Relaxed structures from a DFT study of an O vacancy near the interface of orthorhombic Hf0.5Zr0.5O2(100) on amorphous SiO2

They can include metastable forms and reference structures, such as a clean host or a free molecule. Learned potentials proposed many of the starting structures, and made any amorphous part.

A reaction's end (HHf25O173Si37Zr25, charge +1), relaxed in r2SCAN:
261
Lattice="11.3069 0 0 0.0483 11.343 0 0 0 25.8547" pbc="T T T"
O 11.163 10.271 0.028
O 2.865 5.999 0.133
O 6.719 1.051 0.173
O 4.936 7.643 0.2
O 7.254 8.83 0.239
O 9.291 1.862 0.26
O 0.332 6.767 0.299
O 4.861 4.093 0.409
O 2.426 10.907 0.353
Zr 2.412 1.83 0.942
Zr 9.105 4.101 0.924
Hf 1.083 4.964 0.931
Hf 3.537 9.28 1.019
Zr 11.281 8.596 1.167
Zr 4.633 5.834 1.267
Zr 6.823 10.67 1.271
Hf 10.45 0.605 1.428
Hf 5.902 2.756 1.361
Hf 8.221 7.38 1.377
O 8.79 10.729 1.739
O 4.242 1.571 1.774
O 10.91 3.667 1.814
O 6.585 6.18 1.845
O 1.849 8.429 1.864
O 7.686 3.299 2.427
O 2.025 3.393 2.446
O 5.3 10.068 2.39
O 0.925 1.076 2.46
O 9.903 7.91 2.54
O 3.204 5.567 2.644
O 8.893 5.59 2.565
O 4.153 7.896 2.629
O 11.031 10.22 2.68
O 6.469 1.005 2.77
O 0.699 6.108 2.922
O 7.475 8.672 2.939
O 5.289 3.999 3.014
O 2.992 10.712 3.023
O 9.777 1.605 3.112
Zr 4.57 0.483 3.604
Zr 0.257 2.841 3.607
Zr 7.059 5.089 3.633
Zr 2.416 7.315 3.594
Zr 9.264 9.683 3.7
Hf 5.639 8.571 3.928
Hf 7.942 1.796 4.028
Hf 3.432 4.064 4.007
Hf 10.302 6.284 3.993
Hf 1.24 10.878 3.975
O 3.502 1.975 4.465
O 10.331 4.229 4.512
O 5.813 6.509 4.452
O 1.242 8.786 4.489
O 8.098 11.081 4.527
O 0.507 1.276 5.042
O 9.577 8.078 5.04
O 5.067 10.319 5.014
O 7.291 3.54 5.071
O 2.761 5.8 5.111
O 1.678 3.548 5.228
O 8.467 5.813 5.199
O 3.939 8.07 5.239
O 10.707 10.379 5.281
O 6.223 1.266 5.411
O 6.969 8.789 5.635
O 4.682 4.226 5.735
O 0.186 6.513 5.706
O 2.471 11.075 5.718
O 9.178 2.01 5.767
Zr 2.317 1.8 6.279
Zr 9.103 4.069 6.29
Zr 4.591 6.327 6.258
Zr 0.08 8.623 6.256
Zr 6.869 10.831 6.278
Hf 10.372 0.632 6.616
Hf 1.372 5.132 6.634
Hf 8.144 7.409 6.561
Hf 3.65 9.666 6.576
Hf 5.856 2.854 6.698
O 6.446 6.224 7.1
O 1.932 8.545 7.116
O 4.136 1.715 7.197
O 10.954 3.976 7.169
O 8.679 10.863 7.196
O 0.828 1.136 7.625
O 9.904 7.951 7.632
O 5.393 10.228 7.645
O 7.632 3.416 7.749
O 3.151 5.658 7.69
O 8.798 5.685 7.827
O 4.293 7.968 7.834
O 11.046 10.223 7.848
O 2.005 3.399 7.927
O 6.474 1.186 8.144
O 7.527 8.588 8.247
O 0.774 6.273 8.341
O 5.246 3.983 8.447
O 3.06 10.794 8.385
O 9.757 1.755 8.472
Zr 0.174 2.902 8.95
Zr 6.964 5.206 8.897
Zr 2.518 7.459 8.865
Zr 9.219 9.744 8.885
Zr 4.69 0.594 8.999
Hf 10.239 6.412 9.157
Hf 5.72 8.697 9.219
Hf 1.211 10.877 9.158
Hf 3.413 4.096 9.302
Hf 7.932 1.912 9.435
O 5.711 6.602 9.67
O 1.266 8.832 9.672
O 10.296 4.365 9.825
O 3.574 2.037 9.951
O 8.31 11.273 10.009
O 0.653 1.256 10.159
O 9.661 8.151 10.21
O 2.762 5.865 10.262
O 5.234 10.424 10.272
O 8.427 5.975 10.39
O 10.744 10.409 10.391
O 7.259 3.696 10.472
O 3.914 8.232 10.506
O 1.616 3.598 10.584
O 7.177 8.935 10.776
O 6.261 1.394 10.976
O 0.043 6.569 11.015
O 4.622 4.311 11.147
O 9.21 2.248 11.192
O 2.422 11.005 11.175
Zr 4.489 6.465 11.44
Zr 0.164 8.684 11.446
Zr 2.25 1.71 11.514
Zr 9.061 4.288 11.509
Hf 10.103 0.479 11.706
Zr 6.889 10.752 11.72
Hf 8.331 7.557 11.78
Hf 1.293 5.314 11.885
Hf 5.799 3.05 12.134
O 6.427 6.548 12.145
O 1.876 8.331 12.282
Hf 3.416 9.56 12.27
O 10.905 4.051 12.519
O 8.523 11.261 12.647
O 0.374 1.543 12.653
O 3.942 1.496 12.795
O 3.063 5.945 12.844
O 9.922 8.219 12.891
O 8.781 5.846 12.996
O 11.001 10.375 12.957
O 4.657 7.948 13.123
O 5.206 10.63 13.095
O 1.972 3.401 13.198
O 7.256 3.957 13.296
O 7.276 8.622 13.313
Si 0.378 2.963 13.427
Si 6.162 7.497 13.501
O 6.268 1.518 13.707
O 0.852 5.956 13.782
Si 4.829 0.658 13.894
Si 10.371 9.32 14.031
O 2.738 10.028 14.114
Si 7.759 5.289 14.156
Si 3.436 3.677 14.317
Si 2.329 6.231 14.348
H 6.832 1.732 14.459
O 6.576 6.36 14.611
O 0.363 8.791 14.81
O 11.083 2.771 14.864
O 2.62 7.594 15.143
Si 1.934 9.067 15.142
O 9.219 9.607 15.128
O 2.963 5.01 15.183
O 2.855 2.505 15.395
O 4.589 0.679 15.494
O 8.618 5.03 15.495
O 0.34 0.339 15.947
Si 11.071 1.825 16.172
Si 3.966 1.927 16.398
O 9.533 7.365 16.449
O 9.5 1.662 16.539
O 5.048 3.153 16.553
Si 9.24 8.956 16.635
Si 9.388 5.78 16.73
O 1.842 9.672 16.66
O 10.778 5.004 17.026
Si 0.563 10.553 17.129
O 0.555 2.648 17.312
O 7.47 3.053 17.344
O 7.814 9.163 17.424
O 10.49 9.699 17.371
Si 6.014 3.567 17.791
O 3.513 1.518 17.898
Si 8.711 2.178 17.853
Si 11.088 3.825 18.113
O 8.619 5.57 18.117
O 6.081 5.143 18.18
O 0.785 0.046 18.488
O 8.14 0.901 18.642
O 9.743 3.1 18.704
Si 7.089 8.921 18.89
Si 7.327 5.811 19.022
O 5.512 2.714 19.066
O 5.473 9.067 19.156
O 0.685 4.352 19.313
O 7.317 7.386 19.291
Si 4.162 1.871 19.364
O 1.293 6.918 19.668
O 7.798 9.958 19.907
Si 8.462 0.058 19.98
O 0.596 9.395 20.028
Si 0.328 10.968 19.968
O 4.578 0.511 20.103
O 10.079 11.229 20.145
O 3.256 2.686 20.443
O 7.472 5.066 20.439
Si 1.17 5.457 20.357
O 3.103 8.734 20.415
Si 1.564 8.248 20.557
Si 4.71 8.799 20.588
O 2.631 5.133 20.94
O 1.02 0.458 21.117
O 7.962 0.918 21.227
O 5.08 4.37 21.214
O 5.216 7.445 21.327
Si 3.563 3.941 21.457
O 0.167 5.54 21.63
Si 4.659 0.157 21.69
Si 6.583 4.623 21.711
O 5.106 9.947 21.668
O 1.059 7.957 22.077
O 7.226 3.269 22.287
O 3.257 0.365 22.411
Si 7.216 1.67 22.409
O 5.71 1.096 22.479
Si 1.69 0.649 22.559
O 6.5 5.777 22.847
Si 0.44 6.631 22.803
Si 5.466 7.027 22.875
O 1.412 2.134 23.145
O 3.377 3.706 23.056
O 4.08 6.687 23.622
O 10.391 6.768 23.665
O 6.168 8.23 23.727
O 1.183 10.927 23.661
O 8.04 1.362 23.775
O 1.601 6.205 23.831
Si 2.514 2.853 24.132
Si 2.815 6.934 24.634
O 3.314 1.733 24.965
O 2.643 8.463 25.14
Si 5.875 8.675 25.232
Si 1.114 11.099 25.248
Si 7.905 1.883 25.272
Si 10.182 6.431 25.25
O 1.864 3.575 25.488
O 10.678 4.782 25.508
O 7.419 3.387 25.636
O 5.199 10.098 25.621
O 0.58 1.225 25.784
O 8.631 5.883 25.798
O 9.673 7.976 25.842

A reaction's end (HHf25O173Si37Zr25, charge +1), relaxed in r2SCAN:
261
Lattice="11.3069 0 0 0.0483 11.343 0 0 0 25.8547" pbc="T T T"
O 9.684 7.997 0
O 11.185 10.282 0.028
O 6.735 1.073 0.155
O 2.869 6.012 0.159
O 4.941 7.656 0.212
O 7.261 8.837 0.245
O 9.307 1.892 0.289
O 0.337 6.779 0.313
O 4.865 4.107 0.415
O 2.447 10.923 0.361
Zr 2.433 1.846 0.938
Zr 9.118 4.124 0.941
Hf 1.089 4.973 0.93
Hf 3.556 9.299 1.036
Zr 11.301 8.612 1.172
Zr 4.648 5.847 1.276
Zr 6.841 10.694 1.255
Hf 10.473 0.616 1.427
Hf 5.92 2.777 1.362
Hf 8.236 7.401 1.391
O 8.806 10.737 1.735
O 4.263 1.585 1.768
O 10.925 3.688 1.824
O 6.599 6.192 1.851
O 1.867 8.445 1.877
O 7.704 3.322 2.433
O 2.043 3.417 2.444
O 5.336 10.086 2.396
O 0.95 1.092 2.455
O 8.908 5.612 2.578
O 4.173 7.922 2.644
O 9.926 7.928 2.551
O 6.499 1.023 2.743
O 3.24 5.588 2.672
O 11.051 10.237 2.679
O 0.721 6.122 2.933
O 5.307 4.007 3.023
O 7.498 8.67 2.965
O 3.024 10.722 3.021
O 9.802 1.618 3.111
Zr 4.611 0.506 3.604
Zr 0.28 2.855 3.607
Zr 7.071 5.115 3.643
Zr 2.437 7.33 3.602
Zr 9.282 9.7 3.707
Hf 5.661 8.591 3.946
Hf 7.964 1.818 4.013
Hf 3.446 4.077 4.017
Hf 10.323 6.304 4.001
Hf 1.271 10.886 3.967
O 3.508 1.983 4.454
O 10.349 4.243 4.511
O 5.828 6.529 4.467
O 1.262 8.795 4.497
O 8.108 11.103 4.524
O 0.528 1.284 5.029
O 5.083 10.339 5.024
O 7.314 3.56 5.065
O 2.77 5.817 5.132
O 9.594 8.095 5.051
O 1.699 3.556 5.245
O 8.483 5.835 5.211
O 6.2 1.302 5.341
O 3.955 8.087 5.253
O 10.73 10.385 5.266
O 4.697 4.25 5.738
O 0.199 6.52 5.722
O 6.981 8.811 5.668
O 2.488 11.079 5.715
O 9.188 2.018 5.76
Zr 2.332 1.798 6.277
Zr 9.133 4.088 6.282
Zr 4.584 6.351 6.271
Zr 0.104 8.633 6.259
Zr 6.876 10.887 6.277
Hf 10.399 0.634 6.591
Hf 8.154 7.434 6.571
Hf 3.669 9.678 6.598
Hf 5.879 2.876 6.661
Hf 1.388 5.142 6.656
O 6.448 6.237 7.105
O 1.952 8.546 7.134
O 4.16 1.737 7.186
O 10.979 3.975 7.165
O 8.703 10.84 7.177
O 0.851 1.142 7.603
O 9.919 7.965 7.642
O 7.642 3.439 7.718
O 3.17 5.657 7.718
O 5.422 10.228 7.653
O 8.813 5.698 7.827
O 11.072 10.227 7.826
O 4.302 7.979 7.862
O 6.549 1.153 7.987
O 2.025 3.406 7.972
O 7.538 8.552 8.328
O 9.798 1.76 8.417
O 0.782 6.27 8.359
O 3.082 10.818 8.375
O 5.258 3.948 8.485
Zr 6.963 5.252 8.877
Zr 2.529 7.441 8.888
Zr 9.254 9.744 8.877
Zr 4.749 0.631 8.952
Zr 0.199 2.901 8.952
Hf 10.235 6.437 9.168
Hf 1.236 10.849 9.15
Hf 7.984 1.916 9.308
Hf 5.718 8.702 9.269
Hf 3.429 4.051 9.36
O 5.679 6.58 9.702
O 1.248 8.795 9.668
O 10.318 4.372 9.812
O 3.56 1.989 9.985
O 8.354 11.29 9.982
O 0.637 1.233 10.116
O 9.634 8.167 10.238
O 5.182 10.455 10.247
O 2.763 5.831 10.312
O 7.322 3.706 10.384
O 8.414 5.999 10.39
O 10.75 10.392 10.371
O 3.915 8.214 10.547
O 6.249 1.417 10.628
O 1.618 3.569 10.674
O 7.066 8.985 10.917
O 11.328 6.556 11.022
O 9.165 2.249 11.153
O 2.336 10.909 11.156
O 4.626 4.243 11.25
Zr 2.187 1.617 11.525
Zr 9.08 4.325 11.489
Zr 4.457 6.44 11.498
Zr 0.153 8.682 11.461
Hf 10.004 0.442 11.657
Zr 6.77 10.915 11.699
Hf 8.277 7.59 11.826
Hf 6.051 3.028 11.9
Hf 1.261 5.312 11.905
O 6.399 6.482 12.153
O 1.865 8.238 12.282
Hf 3.381 9.526 12.301
O 10.858 4.054 12.536
O 0.27 1.531 12.607
O 8.458 11.202 12.617
O 9.901 8.232 12.895
O 10.97 10.38 12.944
O 3.507 1.31 13.014
O 3.055 5.817 12.959
O 8.79 5.868 12.992
O 5.128 10.574 13.067
O 6.062 1.498 13.226
O 7.393 3.909 13.191
O 4.636 7.86 13.177
Si 0.215 2.9 13.438
O 1.81 3.373 13.387
O 7.3 8.427 13.49
Si 6.133 7.362 13.563
Si 4.783 0.678 13.8
O 0.773 6.001 13.762
H 4.267 3.587 13.98
Si 10.34 9.336 14.033
Si 7.796 5.224 14.129
O 2.697 9.965 14.132
Si 2.231 6.219 14.385
Si 2.941 3.584 14.615
O 6.495 6.138 14.604
O 0.325 8.781 14.811
O 10.91 2.683 14.865
O 9.208 9.65 15.141
O 2.573 7.555 15.19
Si 1.891 9.032 15.167
O 4.694 0.76 15.427
O 2.653 4.978 15.357
O 8.658 5.002 15.468
O 2.705 2.36 15.633
O 0.279 0.307 15.972
Si 10.955 1.768 16.204
Si 4.018 1.852 16.445
O 9.49 7.376 16.408
O 9.409 1.565 16.613
O 4.931 3.212 16.572
Si 9.207 8.966 16.633
Si 9.368 5.795 16.71
O 1.809 9.642 16.678
O 10.757 5.032 17.041
Si 0.535 10.525 17.15
O 0.445 2.636 17.309
O 7.402 3.096 17.286
O 7.785 9.163 17.434
O 10.465 9.67 17.399
Si 5.963 3.628 17.76
O 3.655 1.371 17.943
Si 8.598 2.195 17.859
Si 11.006 3.829 18.117
O 8.571 5.604 18.083
O 6.035 5.203 18.151
O 0.814 0.007 18.502
O 7.975 0.981 18.708
O 9.639 3.134 18.687
Si 7.061 8.933 18.904
Si 7.293 5.834 19.008
O 5.519 2.789 19.064
O 5.445 9.078 19.18
O 0.599 4.337 19.329
O 7.294 7.401 19.321
Si 4.248 1.853 19.396
O 1.232 6.914 19.678
O 7.776 9.973 19.912
Si 8.41 0.087 19.98
Si 0.288 10.972 19.968
O 10.041 11.296 20.025
O 0.519 9.393 20.084
O 4.763 0.559 20.182
O 3.269 2.65 20.426
O 7.438 5.051 20.407
Si 1.118 5.444 20.356
O 3.057 8.735 20.387
Si 1.52 8.247 20.562
Si 4.663 8.795 20.6
O 2.59 5.098 20.893
O 0.953 0.459 21.137
O 5.042 4.394 21.198
O 7.972 0.878 21.292
O 5.167 7.438 21.335
Si 3.536 3.926 21.43
Si 6.552 4.616 21.685
O 0.155 5.53 21.66
O 5.034 9.921 21.711
Si 4.689 0.153 21.754
O 1.069 7.944 22.095
O 7.164 3.246 22.258
O 3.245 0.424 22.362
Si 7.221 1.655 22.451
Si 1.674 0.664 22.552
O 5.747 1.015 22.619
O 6.49 5.771 22.824
Si 0.443 6.626 22.823
Si 5.455 7.02 22.878
O 3.352 3.704 23.031
O 1.384 2.143 23.147
O 4.081 6.68 23.649
O 10.393 6.784 23.68
O 6.17 8.217 23.732
O 1.216 10.929 23.665
O 8.108 1.423 23.79
O 1.602 6.204 23.857
Si 2.498 2.86 24.121
Si 2.816 6.942 24.655
O 3.307 1.741 24.949
O 2.647 8.473 25.156
Si 5.883 8.678 25.234
Si 7.931 1.915 25.287
Si 10.187 6.45 25.263
Si 1.138 11.11 25.25
O 1.869 3.588 25.484
O 10.684 4.798 25.514
O 5.212 10.106 25.619
O 7.434 3.416 25.651
O 0.595 1.235 25.782
O 8.641 5.904 25.813

A reaction's end (HHf25O173Si37Zr25, charge +1), relaxed in r2SCAN:
261
Lattice="11.3069 0 0 0.0483 11.343 0 0 0 25.8547" pbc="T T T"
O 11.168 10.288 0.024
O 6.717 1.076 0.161
O 2.862 6.017 0.155
O 4.934 7.66 0.21
O 7.251 8.846 0.246
O 9.29 1.888 0.274
O 0.324 6.781 0.31
O 4.859 4.114 0.412
O 2.43 10.924 0.361
Zr 2.417 1.849 0.937
Zr 9.103 4.123 0.928
Hf 1.08 4.974 0.919
Hf 3.541 9.298 1.025
Zr 11.283 8.616 1.166
Zr 4.635 5.852 1.276
Zr 6.822 10.697 1.259
Hf 10.454 0.622 1.423
Hf 5.905 2.779 1.359
Hf 8.222 7.403 1.384
O 8.788 10.744 1.735
O 4.246 1.593 1.772
O 10.909 3.689 1.815
O 6.586 6.201 1.852
O 1.85 8.45 1.869
O 7.686 3.326 2.43
O 2.026 3.421 2.439
O 5.313 10.092 2.395
O 0.928 1.098 2.454
O 9.906 7.934 2.545
O 8.892 5.614 2.573
O 4.157 7.924 2.64
O 3.217 5.592 2.663
O 11.032 10.241 2.675
O 6.477 1.03 2.753
O 0.701 6.128 2.932
O 5.29 4.018 3.022
O 7.479 8.678 2.96
O 3.001 10.732 3.023
O 9.778 1.624 3.109
Zr 4.584 0.51 3.603
Zr 0.257 2.863 3.602
Zr 7.057 5.118 3.639
Zr 2.416 7.336 3.596
Zr 9.261 9.708 3.702
Hf 5.642 8.598 3.942
Hf 7.943 1.824 4.018
Hf 3.43 4.085 4.012
Hf 10.301 6.31 3.994
Hf 1.246 10.894 3.965
O 3.491 1.992 4.457
O 10.326 4.25 4.513
O 5.813 6.533 4.468
O 1.238 8.803 4.49
O 8.086 11.108 4.524
O 0.505 1.292 5.028
O 9.57 8.103 5.048
O 5.066 10.347 5.022
O 7.292 3.569 5.074
O 2.753 5.823 5.12
O 1.674 3.564 5.228
O 8.463 5.842 5.212
O 3.938 8.094 5.248
O 10.705 10.397 5.264
O 6.19 1.311 5.369
O 4.678 4.254 5.746
O 0.175 6.533 5.714
O 6.958 8.814 5.669
O 2.468 11.087 5.714
O 9.163 2.028 5.766
Zr 2.306 1.805 6.266
Zr 9.103 4.096 6.289
Zr 4.579 6.356 6.266
Zr 0.074 8.647 6.253
Zr 6.86 10.888 6.281
Hf 10.369 0.644 6.598
Hf 1.355 5.151 6.629
Hf 8.133 7.436 6.576
Hf 3.651 9.684 6.59
Hf 5.86 2.885 6.682
O 6.432 6.236 7.121
O 1.931 8.554 7.117
O 4.131 1.764 7.195
O 10.95 3.98 7.16
O 8.681 10.853 7.177
O 0.822 1.147 7.603
O 9.901 7.966 7.64
O 5.398 10.244 7.648
O 3.141 5.657 7.689
O 7.617 3.452 7.754
O 8.793 5.705 7.837
O 11.045 10.233 7.823
O 1.992 3.403 7.925
O 4.285 7.984 7.856
O 6.512 1.18 8.034
O 7.523 8.578 8.319
O 9.76 1.764 8.44
O 0.764 6.262 8.352
O 3.063 10.826 8.376
O 5.233 3.971 8.527
Zr 0.162 2.903 8.945
Zr 6.958 5.246 8.913
Zr 2.499 7.454 8.864
Zr 9.234 9.757 8.885
Zr 4.716 0.65 8.966
Hf 1.212 10.857 9.145
Hf 10.218 6.447 9.174
Hf 3.359 4.066 9.28
Hf 5.71 8.74 9.254
Hf 7.941 1.93 9.371
O 1.21 8.789 9.639
O 5.681 6.614 9.704
O 10.292 4.37 9.818
O 3.539 2.005 9.992
O 8.307 11.286 9.98
O 0.631 1.248 10.122
O 9.619 8.175 10.237
O 5.201 10.492 10.246
O 2.798 5.848 10.268
O 8.416 5.995 10.401
O 10.729 10.405 10.372
O 7.266 3.726 10.483
O 3.902 8.302 10.525
O 1.61 3.595 10.599
O 6.251 1.439 10.737
O 7.036 8.954 10.927
O 11.327 6.563 11.021
O 2.251 10.877 11.129
O 9.156 2.235 11.178
O 4.594 4.232 11.299
Zr 2.18 1.598 11.526
Zr 9.078 4.309 11.509
Zr 4.461 6.585 11.451
Zr 0.16 8.691 11.453
Hf 10.025 0.44 11.688
Zr 6.78 10.899 11.719
Hf 8.266 7.575 11.836
Hf 1.256 5.3 11.875
Hf 6.068 2.954 12.144
H 4.056 4.139 12.138
O 6.381 6.431 12.167
O 1.88 8.251 12.266
Hf 3.344 9.601 12.343
O 10.891 4.026 12.524
O 0.282 1.512 12.625
O 8.489 11.153 12.619
O 3.07 5.836 12.826
O 3.522 0.998 12.948
O 9.914 8.202 12.883
O 8.78 5.836 13.002
O 10.998 10.346 12.954
O 5.204 10.425 13.116
O 1.931 3.3 13.216
O 4.642 7.836 13.193
O 6.112 1.336 13.299
O 7.462 3.832 13.311
Si 0.325 2.909 13.43
O 7.315 8.359 13.509
Si 6.133 7.306 13.581
Si 4.805 0.519 13.845
O 0.868 5.861 13.795
Si 10.362 9.29 14.033
Si 7.835 5.202 14.188
O 2.699 9.897 14.193
Si 3.361 3.504 14.288
Si 2.352 6.113 14.35
O 6.514 6.094 14.631
O 0.336 8.703 14.807
O 11.075 2.718 14.882
O 3.006 4.874 15.143
O 9.229 9.611 15.135
O 2.589 7.456 15.194
Si 1.894 8.928 15.2
O 2.89 2.374 15.413
O 4.724 0.634 15.464
O 8.722 5.02 15.511
O 0.396 0.3 15.97
Si 11.098 1.777 16.199
Si 4.071 1.845 16.376
O 5.079 3.134 16.519
O 9.55 7.372 16.472
O 9.541 1.583 16.587
Si 9.232 8.961 16.641
O 1.797 9.544 16.709
Si 9.443 5.787 16.761
O 10.835 5.018 17.067
Si 0.571 10.509 17.152
O 0.58 2.633 17.319
O 7.515 3.072 17.315
O 7.801 9.161 17.422
O 10.469 9.709 17.394
Si 6.051 3.568 17.746
Si 8.72 2.164 17.85
O 3.619 1.442 17.881
Si 11.111 3.805 18.128
O 6.111 5.146 18.139
O 8.656 5.574 18.136
O 0.833 -0.001 18.504
O 8.093 0.928 18.663
O 9.757 3.087 18.699
Si 7.082 8.921 18.891
O 5.555 2.736 19.039
Si 7.341 5.809 19.009
O 5.468 9.072 19.17
Si 4.229 1.862 19.345
O 0.694 4.317 19.346
O 7.307 7.383 19.283
O 1.277 6.904 19.68
O 7.801 9.956 19.906
Si 8.454 0.062 19.975
Si 0.323 10.955 19.974
O 4.672 0.533 20.125
O 0.558 9.377 20.071
O 10.077 11.254 20.094
O 3.286 2.679 20.397
O 7.475 5.067 20.43
Si 1.17 5.441 20.37
O 3.088 8.734 20.4
Si 1.555 8.238 20.564
Si 4.695 8.8 20.594
O 2.638 5.124 20.939
O 1.002 0.451 21.127
O 5.086 4.367 21.197
O 7.978 0.894 21.251
O 5.197 7.445 21.336
Si 3.573 3.924 21.43
Si 4.681 0.164 21.707
Si 6.586 4.62 21.699
O 0.177 5.525 21.653
O 5.073 9.94 21.689
O 1.086 7.939 22.094
O 7.223 3.263 22.275
O 3.264 0.414 22.385
Si 7.232 1.665 22.42
O 5.737 1.068 22.531
Si 1.693 0.659 22.554
O 6.495 5.771 22.84
Si 0.45 6.623 22.818
Si 5.462 7.022 22.879
O 3.387 3.685 23.031
O 1.4 2.141 23.144
O 4.081 6.685 23.641
O 10.395 6.783 23.67
O 6.169 8.223 23.734
O 1.21 10.932 23.664
O 8.075 1.389 23.782
O 1.6 6.198 23.859
Si 2.513 2.858 24.118
Si 2.815 6.943 24.647
O 3.309 1.742 24.961
O 2.642 8.474 25.148
Si 5.874 8.685 25.234
Si 1.123 11.114 25.248
Si 7.912 1.908 25.274
Si 10.179 6.451 25.254
O 1.868 3.592 25.475
O 10.672 4.798 25.506
O 7.422 3.412 25.638
O 5.199 10.111 25.618
O 0.583 1.24 25.78
O 8.63 5.905 25.806
O 9.672 7.997 25.845
